Relaxed structures: R-3c Ga2O3(0001) on F-43m InAs(111)A

3 cells of Ga2O3(0001) on 4 of InAs(111)A, with [01-10] along [10-1]; the film is strained by −0.3% and −0.3% in the plane and +0.3% along its normal. The learned potential PET-MAD placed the film on the substrate, for up to three pairs of terminations. DFT then relaxed up to 6 Å on each side of the interface, with the rest of the substrate held and the rest of the film rigid, and the same atoms of each slab alone.

The strained slab of R-3c Ga2O3(0001) alone (48 Ga and 72 O atoms), relaxed in r2SCAN+rVV10:
120
Lattice="8.6093 0 0 -4.3047 7.4559 0 0 0 30.24" pbc="T T F"
Ga -0.006 0.012 7.161
Ga 4.298 2.497 7.161
Ga -0.006 4.982 7.161
O 4.36 0.73 7.262
O 7.043 0.842 7.262
O 1.493 0.948 7.261
O 0.056 3.216 7.262
O 2.738 3.326 7.261
O 5.797 3.433 7.262
O 4.36 5.702 7.262
O -1.566 5.813 7.262
O 1.493 5.918 7.261
Ga 2.864 0.012 8.154
Ga -1.441 2.497 8.154
Ga 2.864 4.982 8.154
Ga 5.734 0.011 8.505
Ga 1.429 2.497 8.505
Ga -2.876 4.982 8.505
O 2.859 1.551 9.503
O -0.106 1.731 9.503
O 5.837 1.724 9.502
O -1.445 4.037 9.503
O 1.533 4.209 9.503
O 4.199 4.217 9.503
O 2.86 6.521 9.502
O -2.772 6.694 9.503
O -0.106 6.701 9.503
Ga -0.006 0.012 10.372
Ga 4.298 2.497 10.372
Ga -0.006 4.982 10.372
Ga 2.864 0.012 10.919
Ga -1.441 2.498 10.918
Ga 2.863 4.983 10.919
O 1.306 0.763 11.759
O 7.297 0.774 11.759
O 4.292 0.986 11.759
O 5.611 3.248 11.759
O 2.992 3.258 11.759
O -0.012 3.471 11.759
O -1.312 5.744 11.759
O 1.307 5.733 11.759
O 4.292 5.956 11.759
Ga 5.733 0.012 12.584
Ga 1.429 2.497 12.584
Ga -2.876 4.983 12.584
Ga -0.006 0.013 13.166
Ga 4.298 2.498 13.166
Ga -0.006 4.983 13.166
O 5.732 1.522 13.997
O 0.121 1.743 13.996
O 2.736 1.744 13.997
O 1.427 4.007 13.997
O -1.568 4.229 13.997
O 4.426 4.228 13.996
O -2.877 6.492 13.997
O 0.121 6.714 13.996
O 2.736 6.715 13.997
Ga 2.862 0.012 14.826
Ga -1.442 2.498 14.826
Ga 2.862 4.983 14.826
Ga 5.732 0.012 15.41
Ga 1.428 2.497 15.41
Ga -2.877 4.983 15.41
O 1.554 0.767 16.239
O 4.17 0.766 16.242
O 7.167 0.988 16.239
O -0.135 3.251 16.242
O 5.859 3.252 16.239
O 2.863 3.473 16.239
O 1.554 5.738 16.239
O 4.17 5.737 16.242
O -1.442 5.958 16.239
Ga -0.006 0.012 17.071
Ga 4.298 2.497 17.071
Ga -0.006 4.983 17.071
Ga 2.864 0.013 17.653
Ga -1.441 2.498 17.653
Ga 2.864 4.983 17.653
O -0.008 1.522 18.483
O 2.991 1.743 18.482
O 5.606 1.744 18.484
O 4.297 4.007 18.483
O -1.314 4.228 18.482
O 1.302 4.229 18.484
O -0.008 6.492 18.483
O -3.003 6.715 18.484
O 2.991 6.714 18.482
Ga 5.732 0.012 19.317
Ga 1.428 2.497 19.317
Ga -2.877 4.983 19.317
Ga -0.007 0.011 19.88
Ga 4.297 2.497 19.88
Ga -0.007 4.982 19.88
O 4.399 0.774 20.736
O 7.062 0.785 20.739
O 1.433 0.962 20.737
O 0.094 3.259 20.736
O 2.757 3.271 20.739
O 5.738 3.447 20.737
O 4.399 5.745 20.736
O -1.547 5.756 20.739
O 1.433 5.932 20.737
Ga 2.863 0.012 21.736
Ga -1.442 2.498 21.736
Ga 2.863 4.983 21.736
Ga 5.734 0.012 22.087
Ga 1.43 2.498 22.087
Ga -2.875 4.983 22.087
O 2.802 1.561 22.983
O 5.858 1.669 22.982
O -0.068 1.778 22.984
O -1.502 4.046 22.983
O 1.554 4.154 22.982
O 4.237 4.263 22.984
O 2.802 6.532 22.983
O -2.751 6.639 22.982
O -0.068 6.748 22.984
Ga -0.005 0.013 23.123
Ga 4.299 2.498 23.123
Ga -0.005 4.983 23.123

The interface (28 As, 48 Ga, 28 In and 72 O atoms), relaxed in r2SCAN+rVV10:
176
Lattice="8.6093 0 0 -4.3047 7.4559 0 0 0 56" pbc="T T F"
As 4.307 2.415 7.184
As -2.089 6.244 7.183
As 2.097 6.245 7.184
In 0.003 7.455 8.349
In 2.574 3.971 8.36
In 6.053 3.959 8.352
In 4.309 6.977 8.352
As 0 0.017 10.944
As -2.137 3.715 10.948
As 2.136 3.714 10.95
As 0 7.451 10.979
In 2.167 1.229 11.832
In 6.443 1.23 11.832
In -0.002 4.984 11.833
In 4.304 4.97 11.843
As 2.152 1.243 14.468
As 6.457 1.243 14.468
As 0 4.971 14.468
As 4.305 4.971 14.468
In 0 2.485 15.347
In 4.305 2.485 15.347
In -2.152 6.213 15.347
In 2.152 6.213 15.347
As 0 2.485 17.983
As 4.305 2.485 17.983
As -2.152 6.213 17.983
As 2.152 6.213 17.983
In 0 0 18.861
In 4.305 0 18.861
In -2.152 3.728 18.861
In 2.152 3.728 18.861
As 0 0 21.497
As 4.305 0 21.497
As -2.152 3.728 21.497
As 2.152 3.728 21.497
In 2.152 1.243 22.376
In 6.457 1.243 22.376
In 0 4.971 22.376
In 4.305 4.971 22.376
As 2.152 1.243 25.012
As 6.457 1.243 25.012
As 0 4.971 25.012
As 4.305 4.971 25.012
In -0.003 2.463 25.894
In 4.326 2.493 25.899
In -2.152 6.213 25.866
In 2.136 6.226 25.901
As 0.029 2.207 28.534
As 4.518 2.653 28.54
As -2.153 6.224 28.475
As 1.884 6.29 28.541
In 2.144 3.704 28.925
In 4.051 0.246 29.543
In -1.808 3.835 29.53
In 4.208 7.098 29.534
As 2.144 3.717 31.861
Ga 3.643 0.84 32.067
Ga -1.101 3.864 32.062
Ga 3.894 6.456 32.063
O 3.458 2.846 32.671
O 0.731 3.016 32.67
O 2.244 5.291 32.669
O 2.116 0.345 33.013
O 5.124 0.349 33.044
O 7.878 0.523 33.046
O 6.349 2.822 33.043
O -0.76 5.429 33.013
O 5.082 5.378 33.011
Ga 0.754 1.358 33.774
Ga 4.885 3.692 33.773
Ga 0.799 6.102 33.773
Ga 6.451 1.232 34.102
Ga -2.158 6.202 34.146
O -0.569 2.002 35.189
O 2.064 1.963 35.214
O 4.988 2.221 35.188
O 3.706 4.521 35.213
O 0.67 4.663 35.213
O 2.02 6.924 35.188
O -2.327 4.525 35.258
O -0.621 6.891 35.26
O -3.524 7.186 35.259
Ga 2.147 3.716 35.601
Ga 3.648 1.149 35.971
Ga -0.826 3.699 35.971
Ga 3.619 6.299 35.97
Ga 0.72 1.162 36.604
Ga 5.073 3.755 36.604
Ga 0.651 6.228 36.604
O 3.544 2.816 37.358
O 0.67 2.955 37.359
O 2.229 5.372 37.357
O 7.869 0.241 37.474
O 2.296 0.492 37.497
O 4.888 0.497 37.474
O 6.6 2.95 37.474
O -0.717 5.197 37.496
O 4.864 5.454 37.496
Ga 6.453 1.228 38.293
Ga 2.148 3.714 38.293
Ga -2.157 6.199 38.293
Ga 3.583 1.229 38.875
Ga -0.721 3.714 38.875
Ga 3.583 6.199 38.875
O -0.85 1.984 39.706
O 5.146 1.983 39.704
O 2.15 2.204 39.706
O 0.841 4.469 39.704
O 3.455 4.47 39.706
O -2.155 4.69 39.706
O -3.464 6.954 39.704
O -0.85 6.955 39.706
O 2.15 7.175 39.706
Ga 0.713 1.229 40.535
Ga 5.017 3.715 40.535
Ga 0.713 6.2 40.535
Ga 6.452 1.229 41.119
Ga 2.147 3.715 41.119
Ga -2.157 6.2 41.119
O 5.017 0.254 41.948
O 8.015 0.474 41.948
O 0.712 2.74 41.948
O 3.71 2.96 41.948
O 5.017 5.225 41.948
O -0.595 5.445 41.948
O 2.019 0.474 41.951
O 6.324 2.959 41.951
O 2.019 5.444 41.951
Ga 3.583 1.228 42.779
Ga -0.722 3.714 42.779
Ga 3.583 6.199 42.779
Ga 0.714 1.229 43.361
Ga 5.018 3.714 43.361
Ga 0.714 6.199 43.361
O 2.276 1.983 44.191
O 4.889 1.984 44.192
O -0.72 2.204 44.192
O -2.029 4.469 44.191
O 0.585 4.47 44.192
O 3.584 4.69 44.192
O -3.72 6.955 44.192
O 2.276 6.954 44.191
O -0.72 7.175 44.192
Ga 6.452 1.229 45.026
Ga 2.147 3.715 45.026
Ga -2.157 6.2 45.026
Ga 3.582 1.229 45.588
Ga -0.723 3.714 45.588
Ga 3.582 6.199 45.588
O 2.141 0.28 46.445
O 5.125 0.457 46.446
O 7.787 0.464 46.448
O 6.445 2.765 46.445
O 0.82 2.942 46.446
O 3.482 2.95 46.448
O 2.141 5.25 46.445
O -0.823 5.435 46.448
O 5.125 5.428 46.446
Ga 0.713 1.229 47.445
Ga 5.018 3.714 47.445
Ga 0.713 6.2 47.445
Ga 6.453 1.228 47.796
Ga 2.149 3.713 47.796
Ga -2.156 6.198 47.796
O -0.659 1.949 48.691
O 2.024 2.056 48.692
O 5.081 2.165 48.692
O 3.645 4.434 48.691
O -2.28 4.541 48.692
O 0.776 4.65 48.692
O -0.659 6.919 48.691
O 2.024 7.027 48.692
O -3.528 7.135 48.692
Ga 3.584 1.228 48.832
Ga -0.721 3.713 48.832
Ga 3.584 6.199 48.832
